Relaxed point defects in AgZn3InS5 (P1)

Each is one defect in a periodic cell, named by the atoms that it adds and removes. Nearby atoms may have rearranged, and its site needn't be the most stable one. Unless it was free, the lattice is the bulk crystal's, which may come from another functional.

One interstitial F atom (Ag18FIn18S90Zn54, charge -1), relaxed in r2SCAN:
181
Lattice="-6.4381 -10.1755 9.8123 -6.4166 10.1894 9.8321 -12.8607 10.1687 -9.8102" pbc="T T T"
S -13.628 8.983 -7.691
S -13.739 12.397 -5.888
Zn -12.894 10.194 -5.839
Zn -12.807 6.737 -3.968
S -10.497 6.646 -3.931
Ag -16.087 8.944 -3.892
S -13.538 8.98 -3.947
Zn -16.094 5.686 -2.087
S -13.752 5.726 -2.083
S -7.321 5.727 -2.105
S -13.757 12.516 -2.101
In -12.88 3.427 -1.957
Zn -9.652 5.681 -2.029
Zn -16.095 12.467 -2.028
In -6.44 3.432 -1.94
In -12.87 10.225 -1.925
S -16.84 3.48 -1.769
S -10.405 3.478 -1.798
S -3.974 3.496 -1.786
S -16.827 10.253 -1.799
S -10.399 10.269 -1.772
S -16.785 17.05 -1.793
S -16.744 6.869 -0.126
S -10.308 6.881 -0.099
S -16.749 13.658 -0.1
Ag -12.857 0.005 -0.007
Ag -19.271 6.779 -0.008
Ag -12.833 6.794 0.017
Zn -16.088 2.309 0.074
Zn -9.661 2.32 0.058
Zn -3.22 2.323 0.061
S -13.756 2.398 0.127
S -7.329 2.399 0.128
Zn -16.086 9.1 0.066
Zn -9.634 9.11 0.083
S -13.751 9.182 0.143
Zn -16.087 15.889 0.081
In -16.099 -1.11 1.946
In -9.683 -1.094 1.94
In -3.243 -1.085 1.949
In -16.085 5.685 1.937
S -16.963 3.335 2.033
S -10.533 3.34 2.016
S -4.097 3.352 2.021
In -9.647 5.688 1.96
S -16.941 10.105 2.034
S -10.532 10.117 2.041
In -16.096 12.469 1.961
S -16.948 16.911 2.045
S -13.625 -1.176 2.118
S -7.22 -1.147 2.116
Zn -19.354 3.373 2.064
Zn -12.922 3.38 2.06
Zn -6.486 3.386 2.06
S -20.042 5.598 2.121
S -13.613 5.605 2.134
S -7.174 5.613 2.113
Zn -19.337 10.138 2.08
Zn -12.917 10.164 2.076
S -19.999 12.328 2.144
S -13.618 12.387 2.131
Zn -19.361 16.919 2.092
S -16.986 0.097 3.893
S -10.556 0.104 3.891
S -4.113 0.123 3.904
S -13.742 2.226 3.921
S -7.305 2.237 3.921
S -16.967 6.872 3.898
S -10.531 6.874 3.916
S -20.163 8.991 3.939
S -13.725 9.005 3.937
S -7.289 9.022 3.918
Zn -19.319 13.639 3.947
S -16.957 13.675 3.913
S -13.725 15.797 3.939
Zn -12.893 0.032 3.979
Zn -6.452 0.04 3.976
Zn -16.099 2.249 3.989
Zn -9.662 2.258 3.97
Zn -3.239 2.272 3.987
Zn -19.313 6.81 3.983
Zn -12.876 6.811 3.995
Zn -6.438 6.831 3.97
Zn -16.081 9.028 3.992
Zn -9.645 9.033 3.996
Zn -12.885 13.599 3.989
S -20.093 15.843 4.021
Zn -16.088 15.831 4.003
S -4.068 -3.59 5.79
Zn -12.855 -3.451 5.798
Zn -6.365 -3.461 5.79
S -7.094 -1.208 5.843
S -10.522 3.249 5.839
Zn -19.274 3.325 5.805
Zn -12.829 3.338 5.804
Zn -6.409 3.346 5.813
S -7.098 5.602 5.838
Zn -19.26 10.126 5.801
Zn -12.823 10.108 5.827
S -19.951 12.376 5.844
S -10.549 -3.546 5.856
Ag -16.077 -1.157 5.939
S -13.547 -1.198 5.851
Ag -9.625 -1.195 5.904
S -16.965 3.244 5.869
S -4.097 3.26 5.874
Ag -22.503 5.614 5.917
S -19.967 5.576 5.852
Ag -16.06 5.608 5.945
S -13.526 5.59 5.877
S -16.946 10.024 5.871
S -10.519 10.007 5.884
Ag -16.066 12.395 5.943
S -13.527 12.364 5.868
Ag -9.641 5.628 5.998
Ag -22.474 12.361 6.014
S -7.33 -4.451 7.687
S -13.774 2.328 7.686
Zn -9.674 2.258 7.744
S -7.334 2.335 7.705
S -20.181 9.133 7.709
S -13.746 9.106 7.719
S -7.32 9.144 7.7
Zn -9.665 -4.473 7.771
Zn -16.101 2.299 7.782
Zn -9.657 9.041 7.801
Zn -22.514 9.082 7.783
Zn -16.078 9.077 7.783
In -6.447 -6.747 7.861
In -12.861 0.047 7.883
In -6.442 0.046 7.88
In -19.311 6.835 7.88
In -12.807 6.821 7.915
In -6.397 6.868 7.852
S -10.394 0.042 7.996
S -16.842 6.876 8.028
S -10.355 6.843 8.116
S -10.427 3.419 9.603
S -10.309 -3.272 9.703
S -16.765 3.491 9.714
S -23.177 10.272 9.719
S -16.75 10.283 9.705
S -10.306 10.294 9.711
Ag -12.832 -3.367 9.81
Ag -19.289 3.409 9.826
Ag -12.923 3.417 9.829
Ag -6.437 3.409 9.849
Ag -25.71 10.179 9.833
Ag -12.83 10.197 9.82
S -7.326 -7.775 9.941
Zn -9.658 -1.025 9.924
S -7.315 -1.002 9.946
Zn -16.1 5.723 9.89
S -7.245 5.838 9.896
S -13.742 -0.978 9.959
Zn -9.589 5.575 10.043
S -20.187 5.803 9.954
S -13.78 5.819 9.966
In -9.654 -4.473 11.755
S -10.499 0.029 11.847
In -16.101 2.294 11.774
In -9.613 2.493 11.766
F -8.863 4.567 11.814
Zn -12.862 0.014 11.884
S -16.977 6.744 11.852
Zn -19.36 6.786 11.892
Zn -12.951 6.816 11.905
S -10.613 6.825 11.855
S -13.643 2.217 11.95
S -10.536 -3.269 13.699
S -16.987 3.499 13.721
Zn -9.632 5.527 13.665
Zn -9.669 -1.094 13.767
Zn -12.93 3.428 13.819
S -10.631 3.404 13.834
S -13.758 5.635 13.757
Zn -16.1 5.657 13.809
Zn -12.839 -0.039 15.618
S -10.533 -0.16 15.685
S -13.593 2.191 15.693
Ag -16.115 2.212 15.769

One interstitial Cl atom (Ag8ClIn8S40Zn24, charge -1), loosely relaxed in r2SCAN:
81
Lattice="-6.4237 3.4011 9.8255 6.4421 3.4056 9.8241 0.0143 13.5766 0.0132" pbc="T T T"
Zn -0.021 3.427 2.099
Zn -0.087 10.172 2.108
S -0.806 12.383 2.14
S -0.742 5.635 2.158
S -0.899 2.234 3.895
S 2.383 6.878 3.92
S 2.235 13.727 3.892
Zn 0.049 6.813 4.009
S -0.794 8.984 3.99
Zn -0.092 13.598 3.999
Ag 3.325 12.357 5.725
Zn 0.011 3.315 5.785
Zn 0.057 10.161 5.834
S 2.323 3.232 5.891
S -0.638 5.584 5.869
S 2.362 10.034 5.852
Ag -3.226 12.42 5.896
S -0.684 12.38 5.892
Ag -3.164 5.521 5.992
Ag 3.234 5.583 5.977
S -0.952 15.883 7.62
S -0.856 9.122 7.717
Zn -3.184 9.079 7.833
Zn 3.238 9.144 7.775
S 2.623 13.51 7.836
Zn -3.253 15.841 7.773
Zn 3.202 15.818 7.82
In 0.04 6.839 7.889
In 0.075 13.607 7.948
S -3.923 6.868 8.027
S 2.504 6.948 8.013
S -3.975 13.636 8.04
S 2.745 3.709 9.643
S -3.924 3.482 9.696
Ag -0.09 3.667 9.689
S -3.907 10.235 9.745
S 2.585 10.291 9.731
Ag 0.069 10.14 9.839
Ag 6.437 10.197 9.836
Ag 6.398 3.421 9.851
Zn -3.251 5.697 9.903
Zn 3.344 5.871 9.877
Zn -3.246 12.472 9.9
Zn 3.204 12.555 9.903
S -0.918 5.926 9.99
S 5.657 5.88 9.967
S -0.952 12.453 9.96
S 5.553 12.586 9.994
Cl 1.021 14.946 10.032
In 3.124 15.836 11.674
S 2.363 6.774 11.845
In -3.173 9.084 11.793
In 3.227 9.127 11.81
Zn -0.041 13.615 11.827
In -3.333 15.873 11.806
S -4.069 6.745 11.867
Zn -0.014 6.806 11.944
S -4.127 13.495 11.863
S -0.711 9.023 11.992
S 2.488 13.372 12.041
S -0.946 15.821 12.14
S -0.822 12.43 13.749
S 2.304 17.066 13.667
Zn 3.189 5.634 13.784
Zn -3.236 5.664 13.834
S -0.88 5.656 13.778
S 2.361 10.234 13.811
Zn 0.015 10.254 13.84
Zn -3.177 12.447 13.81
Zn 3.312 12.367 13.938
Zn -0.043 17.039 13.854
Zn 0.093 13.524 15.623
S 2.314 6.61 15.672
Zn 0.017 6.746 15.661
S -0.655 9.004 15.702
S -0.589 15.767 15.719
S 2.395 13.418 15.757
S -0.851 12.553 17.526
S -0.872 19.307 17.557
In 0.057 10.275 17.697
In 0.002 17.017 17.752

One interstitial Cl atom (Ag8ClIn8S40Zn24, charge +1), relaxed in r2SCAN:
81
Lattice="-6.4237 3.4011 9.8255 6.4421 3.4056 9.8241 0.0143 13.5766 0.0132" pbc="T T T"
Ag 0.009 6.824 0.011
Zn -0.017 3.442 2.062
Zn -0.06 10.192 2.079
S -0.784 12.414 2.054
S -0.707 5.66 2.156
S -0.845 2.24 3.88
S 2.352 6.951 3.925
S -0.851 9.024 3.94
Zn -0.025 13.631 3.913
S 2.326 13.722 3.86
Zn 0.023 6.849 4.018
S 2.336 3.337 5.669
Zn 0.01 3.333 5.781
Zn 0.034 10.13 5.809
S -0.694 12.362 5.759
Ag 3.279 12.47 5.839
S -0.627 5.592 5.874
Ag 3.293 5.669 5.932
S 2.346 10.126 5.902
Ag -3.234 12.461 5.93
Ag -3.143 5.57 5.973
Zn 3.505 16.116 7.377
S -0.882 9.157 7.711
S -0.867 15.847 7.659
Zn -3.215 9.107 7.822
Zn 3.235 9.12 7.766
Zn -3.216 15.871 7.783
In 0.01 6.869 7.889
In -0.174 13.493 7.858
S -3.94 6.898 7.999
S 2.487 6.932 7.981
S 2.36 13.3 8.137
S -3.965 13.673 8.056
S 2.362 15.187 9.071
S -3.863 3.522 9.695
S -3.895 10.293 9.739
Ag -0.365 3.393 9.788
Ag -6.399 3.478 9.821
S 2.553 10.139 9.796
Ag 0.027 10.189 9.83
Zn -3.203 5.768 9.857
S 5.578 5.874 9.949
Zn -3.254 12.514 9.931
S -0.874 5.862 9.961
Zn 3.319 6.205 9.972
S -0.925 12.562 10.005
S 5.529 12.616 9.972
Zn 3.23 12.288 10.09
Cl 2.339 4.113 10.162
In 3.199 15.706 11.684
S -4.071 6.786 11.796
In -3.201 9.141 11.801
In -3.204 15.878 11.764
Zn -0.03 6.854 11.885
In 3.273 9.161 11.945
S -4.106 13.549 11.88
Zn -0.045 13.55 11.919
S 2.35 6.875 11.971
S -0.741 9.061 11.974
S 2.33 13.373 11.972
S -0.731 15.779 11.971
S 2.383 17.014 13.647
S -0.82 5.64 13.713
Zn -3.168 5.677 13.676
Zn 3.25 5.586 13.777
Zn -0.005 10.267 13.823
S -0.863 12.446 13.793
Zn 0.057 17.033 13.783
S 2.336 10.317 13.855
Zn -3.212 12.507 13.85
Zn 3.249 12.437 13.956
Zn 0.146 6.78 15.542
S 2.425 6.617 15.649
Zn 0.058 13.567 15.649
S -0.622 9 15.68
S -0.637 15.828 15.671
S 2.358 13.489 15.765
S -0.866 12.573 17.539
S -0.709 19.388 17.484
In 0.045 10.288 17.684
In 0.013 17.019 17.723

One interstitial Cl atom (Ag8ClIn8S40Zn24, atomic moments summing to 0.7 μB), loosely relaxed in r2SCAN:
81
Lattice="-6.4237 3.4011 9.8255 6.4421 3.4056 9.8241 0.0143 13.5766 0.0132" pbc="T T T"
Ag 0.005 6.886 0.013
Zn -0.012 3.468 2.089
Zn -0.071 10.213 2.066
S -0.824 12.425 2.062
S -0.723 5.688 2.152
S 2.292 13.738 3.756
S -0.866 2.262 3.894
S -0.839 9.036 3.949
Zn -0.065 13.623 3.923
Zn 0.021 6.86 4.02
S 2.36 6.867 3.958
Ag 3.38 12.189 5.382
Zn 0.03 3.334 5.795
S 2.321 10.006 5.843
Zn 0.012 10.185 5.81
S -0.694 12.41 5.807
S 2.343 3.209 5.852
S -0.617 5.602 5.889
Ag -3.221 12.479 5.881
Ag -3.139 5.502 6.047
Ag 3.241 5.576 6.028
S 2.583 13.118 7.548
Zn 3.209 15.474 7.519
S -0.865 9.164 7.727
S -0.875 15.869 7.664
Zn 3.228 9.241 7.814
Zn -3.205 15.849 7.765
In 0.029 6.876 7.915
Zn -3.192 9.111 7.864
In 0.106 13.587 7.865
S -3.925 6.901 8.04
S 2.501 7.043 7.994
S -3.967 13.66 8.036
S 2.074 15.046 9.475
S -3.913 3.508 9.653
Ag 6.388 3.476 9.775
Ag 0.052 10.225 9.837
S -3.885 10.307 9.762
S 2.57 10.375 9.773
Ag -0.078 16.942 9.8
Zn -3.195 5.728 9.891
Zn -3.176 12.519 9.889
Zn 3.131 12.679 9.892
S -0.855 5.817 9.976
S 5.61 5.923 9.966
Zn 3.351 6.339 9.987
S -0.846 12.62 9.957
S 5.491 12.657 9.965
Cl 2.527 4.246 10.051
In 3.138 15.745 11.708
In -3.199 15.864 11.694
S -4.059 6.779 11.836
In -3.192 9.126 11.804
S -4.089 13.524 11.845
Zn -0.031 6.856 11.891
In 3.251 9.313 11.885
Zn 0.024 13.535 11.925
S 2.353 6.993 11.97
S -0.732 9.068 11.965
S -0.735 15.773 11.957
S 2.366 13.337 12.113
S 2.359 17.097 13.633
S -0.847 5.655 13.728
Zn -3.201 5.691 13.766
Zn 3.223 5.68 13.774
Zn 0.008 10.239 13.846
Zn -3.207 12.423 13.8
S -0.859 12.421 13.785
Zn 0.034 17.05 13.761
S 2.347 10.271 13.927
Zn 3.254 12.396 14.021
Zn 0.015 6.748 15.641
Zn 0.085 13.546 15.64
S -0.58 15.808 15.642
S 2.321 6.6 15.683
S -0.656 9.009 15.717
S 2.381 13.494 15.813
S -0.86 12.601 17.547
S -0.94 19.305 17.527
In 0.052 10.313 17.697
In 0.01 17.034 17.723

One interstitial Na atom (Ag8In8NaS40Zn24, charge -1), relaxed in r2SCAN:
81
Lattice="-6.4237 3.4011 9.8255 6.4421 3.4056 9.8241 0.0143 13.5766 0.0132" pbc="T T T"
Zn -0.076 3.355 2.082
S -0.743 5.594 2.125
Zn 0.067 10.15 2.097
S -0.416 12.371 2.196
Na -2.359 11.422 3.757
S -0.865 2.175 3.925
S 2.334 6.887 3.895
Zn -0.002 6.788 3.996
S -0.871 8.978 3.954
Zn 0.135 13.597 4.031
S 2.46 13.686 3.977
S 2.342 3.27 5.671
Zn 0.04 3.297 5.784
S 2.365 10.159 5.823
S -0.644 5.548 5.865
Zn 0.055 10.086 5.87
S -0.688 12.36 5.902
Ag 3.208 5.637 5.97
Ag -3.151 5.479 6.077
Ag 3.307 12.503 6.09
Ag -3.34 12.641 6.075
S -0.826 8.996 7.718
Zn 3.276 9.308 7.746
S -0.894 15.894 7.714
Zn 3.119 16.035 7.695
Zn -3.146 9.046 7.772
Zn -3.213 15.875 7.814
In 0.159 6.672 7.923
S 2.577 7.144 7.937
In 0.01 13.621 7.928
S -3.988 6.873 8.016
S 2.471 13.774 8.121
S -4.022 13.712 8.186
S 2.012 4.073 8.951
S -3.888 3.494 9.726
S -3.84 10.242 9.695
S 2.577 10.342 9.727
Zn 3.195 5.841 9.768
Ag 0.048 10.142 9.786
Ag 6.418 16.959 9.833
Zn -3.224 5.724 9.868
Ag -6.368 10.23 9.865
Zn -3.159 12.452 9.925
S -0.914 5.811 9.986
S 5.52 5.79 9.957
S -0.846 12.541 9.978
Zn 3.191 12.578 10.026
S 5.542 12.594 10.02
Ag -0.064 16.86 10.029
In 3.193 16.038 10.923
In 3.225 9.068 11.739
S -4.106 6.739 11.805
S 2.372 6.722 11.815
In -3.202 9.074 11.775
In -3.267 15.84 11.808
Zn -0.007 6.791 11.881
S -3.992 13.439 11.884
Zn 0.006 13.49 11.945
S -0.733 9.011 11.953
S 2.312 13.339 12.009
S -0.78 15.7 12.046
S 2.392 17 13.595
S -0.803 5.622 13.733
Zn -3.144 5.652 13.707
Zn 3.2 5.537 13.808
S 2.329 10.054 13.812
Zn -0.011 10.183 13.837
S -0.82 12.378 13.838
Zn 0.108 17.007 13.809
Zn 3.128 12.172 13.863
Zn -3.163 12.425 13.872
Zn 0.035 6.721 15.647
S 2.336 6.569 15.69
S -0.672 8.968 15.71
S 2.459 13.457 15.693
Zn 0.14 13.551 15.666
S -0.591 15.794 15.715
S -0.947 19.341 17.544
S -0.809 12.58 17.555
In -0.019 10.247 17.724
In -0.051 17.05 17.776

One interstitial Na atom (Ag8In8NaS40Zn24, atomic moments summing to 0.7 μB), relaxed in r2SCAN:
81
Lattice="-6.4237 3.4011 9.8255 6.4421 3.4056 9.8241 0.0143 13.5766 0.0132" pbc="T T T"
Zn -0.052 3.387 2.066
S -0.739 5.612 2.122
Zn 0.015 10.182 2.053
S -0.629 12.406 2.136
S -0.857 2.216 3.913
S 2.342 6.891 3.893
S -0.866 8.99 3.938
Na -2.296 11.34 3.949
S 2.407 13.675 3.925
Zn 0.01 6.797 3.987
Zn 0.08 13.629 3.971
S 2.343 3.248 5.755
Zn 0.042 3.328 5.785
Zn 0.074 10.112 5.845
S -0.648 5.581 5.861
Ag 3.212 5.608 5.95
S 2.369 10.106 5.852
S -0.666 12.39 5.878
Ag -3.158 5.501 6.044
Ag 3.284 12.465 6.01
Ag -3.323 12.588 6.171
S -0.867 9.116 7.716
S -0.886 15.909 7.694
Zn 3.201 15.926 7.697
Zn -3.194 9.088 7.781
Zn 3.248 9.18 7.758
Zn -3.21 15.905 7.809
In 0.038 6.824 7.888
In 0.018 13.637 7.925
S -3.96 6.89 8.012
S 2.495 7.008 7.952
S 2.481 13.712 8.088
S -4.017 13.743 8.204
S 2.344 3.792 9.313
S -3.873 3.516 9.724
S -3.867 10.271 9.707
S 2.578 10.291 9.717
Zn 3.231 5.847 9.802
Ag -6.394 10.202 9.829
Ag 0.059 10.18 9.821
Zn -3.211 5.744 9.878
S -0.888 5.823 9.949
S 5.553 5.818 9.948
Zn -3.18 12.475 9.948
Ag -0.062 16.949 9.882
Zn 3.207 12.526 9.972
S -0.86 12.567 9.972
S 5.547 12.581 9.99
In 3.138 15.962 11.287
In 3.232 9.054 11.746
S -4.09 6.742 11.828
S 2.364 6.71 11.828
In -3.205 9.082 11.769
In -3.194 15.863 11.783
Zn -0.019 6.788 11.877
S -0.738 9.006 11.938
S -4.039 13.5 11.89
Zn 0.004 13.511 11.925
S 2.338 13.355 11.966
S -0.717 15.746 11.977
S 2.414 16.999 13.648
Zn -3.169 5.649 13.747
S -0.816 5.615 13.728
Zn 3.221 5.578 13.8
S 2.309 10.068 13.788
Zn -0.037 10.186 13.817
Zn -3.185 12.439 13.849
S -0.836 12.388 13.795
Zn 0.089 17.006 13.796
Zn 3.135 12.162 13.863
Zn 0.042 6.725 15.627
Zn 0.091 13.54 15.641
S 2.343 6.582 15.679
S -0.676 8.968 15.696
S 2.418 13.453 15.675
S -0.605 15.788 15.686
S -0.838 12.547 17.53
S -0.892 19.323 17.537
In 0.012 10.238 17.7
In -0.034 17.028 17.746
Ag 0.024 6.821 19.621

One interstitial Na atom (Ag18In18NaS90Zn54, charge +1), relaxed in r2SCAN:
181
Lattice="-6.4381 -10.1755 9.8123 -6.4166 10.1894 9.8321 -12.8607 10.1687 -9.8102" pbc="T T T"
S -13.606 8.993 -7.709
S -13.742 12.389 -5.886
Zn -12.884 10.205 -5.847
S -10.523 6.62 -3.952
Zn -12.825 6.747 -4.022
S -13.54 8.98 -3.972
Ag -16.073 8.976 -3.887
S -7.307 5.72 -2.116
S -13.764 5.763 -2.117
S -13.761 12.501 -2.102
Zn -16.097 5.654 -2.035
Zn -9.63 5.697 -2.041
Zn -16.094 12.438 -2.028
In -6.424 3.424 -1.946
In -12.794 3.528 -1.936
In -12.866 10.211 -1.931
S -16.815 3.416 -1.797
S -10.354 3.476 -1.796
S -3.953 3.474 -1.8
S -16.833 10.233 -1.79
S -10.398 10.251 -1.785
S -16.875 16.904 -1.787
S -16.752 6.852 -0.109
S -10.312 6.871 -0.111
S -16.752 13.623 -0.088
Ag -19.279 6.79 -0.002
Ag -12.833 6.802 0.007
Zn -9.636 2.31 0.08
Zn -3.212 2.329 0.067
S -13.778 2.416 0.106
S -7.31 2.393 0.126
Zn -16.082 9.088 0.07
Zn -9.644 9.102 0.077
S -13.752 9.183 0.141
Zn -16.077 15.835 0.112
Zn -16.189 2.391 0.221
In -9.654 -1.108 1.944
In -3.218 -1.083 1.922
In -9.641 5.682 1.946
In -16.08 -1.124 1.968
S -10.535 3.333 2.017
S -4.093 3.337 2.032
In -16.071 5.716 1.969
S -16.955 10.102 2.038
S -10.522 10.114 2.035
In -16.069 12.444 1.968
S -16.949 16.898 2.043
S -13.613 -1.187 2.109
S -7.186 -1.175 2.101
Zn -19.395 3.395 2.083
S -16.999 3.375 2.113
Zn -12.913 3.377 2.077
Zn -6.482 3.381 2.062
S -20.053 5.62 2.126
S -13.605 5.599 2.117
S -7.17 5.608 2.117
Zn -19.338 10.161 2.067
Zn -12.907 10.161 2.076
S -20.043 12.381 2.135
S -13.601 12.384 2.137
Zn -19.338 16.959 2.074
S -16.979 0.093 3.894
S -10.541 0.095 3.888
S -4.108 0.088 3.886
S -13.736 2.213 3.918
S -7.303 2.218 3.912
S -16.971 6.886 3.921
S -10.53 6.885 3.889
S -20.164 9.014 3.934
S -13.73 9.007 3.935
S -7.281 9.018 3.938
S -16.971 13.66 3.907
S -20.152 15.808 3.942
S -13.718 15.796 3.939
Zn -12.877 0.026 3.974
Zn -6.451 0.03 3.963
Zn -16.082 2.236 4.032
Zn -9.656 2.248 3.977
Zn -3.237 2.242 3.992
Zn -19.312 6.82 3.982
Zn -12.869 6.821 3.978
Zn -6.448 6.823 3.975
Zn -16.081 9.038 4.004
Zn -9.643 9.038 3.996
Zn -19.305 13.625 3.957
Zn -12.862 13.607 3.987
Zn -16.071 15.812 4.006
Ag -22.615 12.522 5.644
Zn -12.834 -3.452 5.798
Zn -6.412 -3.451 5.794
S -13.543 -1.206 5.84
S -7.109 -1.205 5.835
S -10.53 3.236 5.849
Zn -19.276 3.309 5.81
Zn -12.836 3.329 5.804
Zn -6.412 3.319 5.799
S -19.972 5.564 5.842
S -13.531 5.58 5.842
S -7.118 5.567 5.827
Zn -19.236 10.094 5.798
Zn -12.817 10.118 5.812
S -4.103 -3.565 5.87
S -10.529 -3.544 5.861
Ag -16.076 -1.186 5.937
Ag -9.643 -1.178 5.932
S -16.969 3.233 5.887
S -4.107 3.215 5.875
Ag -22.5 5.555 5.89
Ag -16.062 5.59 5.939
Ag -9.652 5.603 5.928
S -16.947 10.036 5.887
S -10.507 10.032 5.872
S -19.962 12.393 5.877
Ag -16.042 12.395 5.933
S -13.515 12.369 5.857
S -7.322 -4.456 7.697
S -13.763 2.327 7.695
Zn -9.662 2.283 7.75
S -7.33 2.328 7.7
S -20.199 9.024 7.696
S -13.747 9.118 7.707
S -7.3 9.113 7.706
Zn -9.663 -4.495 7.769
Zn -16.094 2.279 7.789
Zn -22.591 8.845 7.779
Zn -16.075 9.075 7.79
Zn -9.645 9.083 7.78
In -6.451 -6.75 7.861
In -12.873 0.036 7.873
In -6.442 0.035 7.868
In -19.259 6.722 7.895
In -12.86 6.824 7.874
In -6.498 6.789 7.874
Na -21.432 11.354 7.853
S -10.404 0.083 8.027
S -16.807 6.863 8.036
S -10.389 6.878 8.021
S -10.318 -3.299 9.703
S -16.75 3.485 9.71
S -10.326 3.495 9.662
S -23.148 10.26 9.719
S -16.739 10.277 9.715
S -10.295 10.294 9.7
Ag -12.843 -3.381 9.807
Ag -19.271 3.377 9.821
Ag -12.851 3.398 9.804
Ag -6.418 3.394 9.808
Ag -25.69 10.182 9.811
Ag -19.247 10.165 9.822
Ag -12.823 10.19 9.813
S -7.307 -7.78 9.942
Zn -9.653 -1.071 9.887
S -13.751 -0.994 9.95
S -7.32 -0.988 9.949
Zn -16.063 5.706 9.902
Zn -9.66 5.72 9.887
S -20.186 5.774 9.974
S -13.734 5.795 9.952
S -7.328 5.781 9.969
In -9.646 2.288 11.693
In -9.667 -4.485 11.764
In -16.095 2.289 11.766
S -16.954 6.734 11.846
S -10.523 6.766 11.834
S -10.528 -0.051 11.854
Zn -12.92 -0.006 11.881
S -13.625 2.212 11.923
Zn -19.334 6.775 11.897
Zn -12.911 6.793 11.883
S -10.595 3.6 13.546
S -10.542 -3.275 13.718
S -16.96 3.496 13.72
S -13.738 5.642 13.743
Zn -9.657 -1.127 13.815
Zn -12.931 3.45 13.764
Zn -16.091 5.656 13.81
Zn -9.641 5.718 13.792
Zn -12.816 -0.053 15.63
S -10.475 -0.121 15.741
S -13.505 2.196 15.654
Ag -16.049 2.217 15.755

One interstitial Cu atom (Ag8CuIn8S40Zn24, charge +1), relaxed in r2SCAN:
81
Lattice="-6.4237 3.4011 9.8255 6.4421 3.4056 9.8241 0.0143 13.5766 0.0132" pbc="T T T"
Zn -0.053 3.378 2.064
S -0.756 5.593 2.124
Zn -0.038 10.166 2.078
S -0.736 12.385 2.119
S -0.876 2.211 3.918
S 2.329 6.86 3.896
S -0.845 8.997 3.927
Zn 0.019 13.631 3.931
S 2.361 13.684 3.87
Zn -0.011 6.795 3.975
Zn 0.024 3.329 5.8
S -0.676 5.574 5.847
Zn 0.09 10.056 5.806
S -0.452 12.359 5.847
S 2.328 3.232 5.864
Ag -3.206 5.595 5.94
Ag 3.224 5.595 5.942
S 2.391 9.981 5.884
Ag 3.078 12.39 5.932
Ag -2.776 12.324 6.427
S -0.884 9.115 7.693
S -0.876 15.892 7.703
Zn 3.212 9.041 7.813
Zn -3.21 9.091 7.831
Zn -3.202 15.881 7.789
Zn 3.225 15.884 7.784
In -0.008 6.81 7.881
In 0.069 13.636 7.923
S 2.459 6.85 8.032
S -3.963 6.89 8.013
S -3.996 13.685 8.085
S 2.533 13.664 8.056
S -3.889 3.5 9.684
S 2.545 3.493 9.698
S -3.867 10.294 9.722
S 2.557 10.257 9.722
Ag -6.409 3.402 9.813
Ag 0.023 3.41 9.785
Ag 0.033 10.181 9.802
Zn -3.214 5.725 9.876
Zn 3.22 5.718 9.894
Ag -6.385 10.185 9.851
Zn -3.193 12.514 9.931
Zn 3.238 12.47 9.91
S -0.885 5.79 9.961
S 5.552 5.79 9.965
S -0.861 12.577 9.957
S 5.565 12.568 9.981
In 3.248 15.849 11.731
In -3.225 15.87 11.743
S -4.091 6.728 11.837
In -3.205 9.071 11.774
In 3.22 9.067 11.784
S 2.35 6.709 11.866
Zn -0.032 6.793 11.872
S -0.736 9.008 11.931
S -4.082 13.518 11.869
S 2.352 13.512 11.85
Zn -0.033 13.567 11.887
S -0.756 15.782 11.905
S -0.877 5.667 13.738
S 2.346 10.29 13.73
S -0.863 12.386 13.722
S 2.315 17.041 13.69
Zn -0.095 17.081 13.684
Zn -3.233 5.671 13.803
Zn 3.221 5.661 13.835
Zn 0.006 10.197 13.792
Zn -3.219 12.405 13.808
Zn 3.251 12.431 13.776
Cu 1.449 15.459 15.063
Zn 0.035 6.746 15.631
Zn -0.066 13.408 15.644
S 2.339 6.633 15.695
S -0.666 8.989 15.669
S 2.341 13.439 15.668
S -0.708 15.786 15.676
S -0.87 19.331 17.537
S -0.874 12.507 17.579
In 0.01 10.202 17.713
In -0.038 17.037 17.745
